Relaxed structures from a DFT study of gaseous ICN; name: cyanogen iodide

They can include metastable forms and fragments. An ion may have rearranged or come apart. Learned potentials proposed many of the starting structures.

The neutral form of the molecule with SMILES IC#N (1 C, 1 I and 1 N atoms, singlet), relaxed in ωB97X-D3(BJ):
3
pbc="F F F"
I 1.707 -0.081 -0.013
C -0.279 0.013 0.002
N -1.428 0.068 0.011

The cation of the molecule with SMILES IC#N (1 C, 1 I and 1 N atoms, charge +1, doublet), relaxed in ωB97X-D3(BJ):
3
pbc="F F F"
I 1.677 -0.083 -0.051
C -0.256 0.013 0.008
N -1.42 0.07 0.044

The anion of the molecule with SMILES IC#N (1 C, 1 I and 1 N atoms, charge -1, doublet), relaxed in ωB97X-D3(BJ):
3
pbc="F F F"
I 2.082 -0.068 0.53
C -0.479 0.015 -0.119
N -1.603 0.053 -0.411
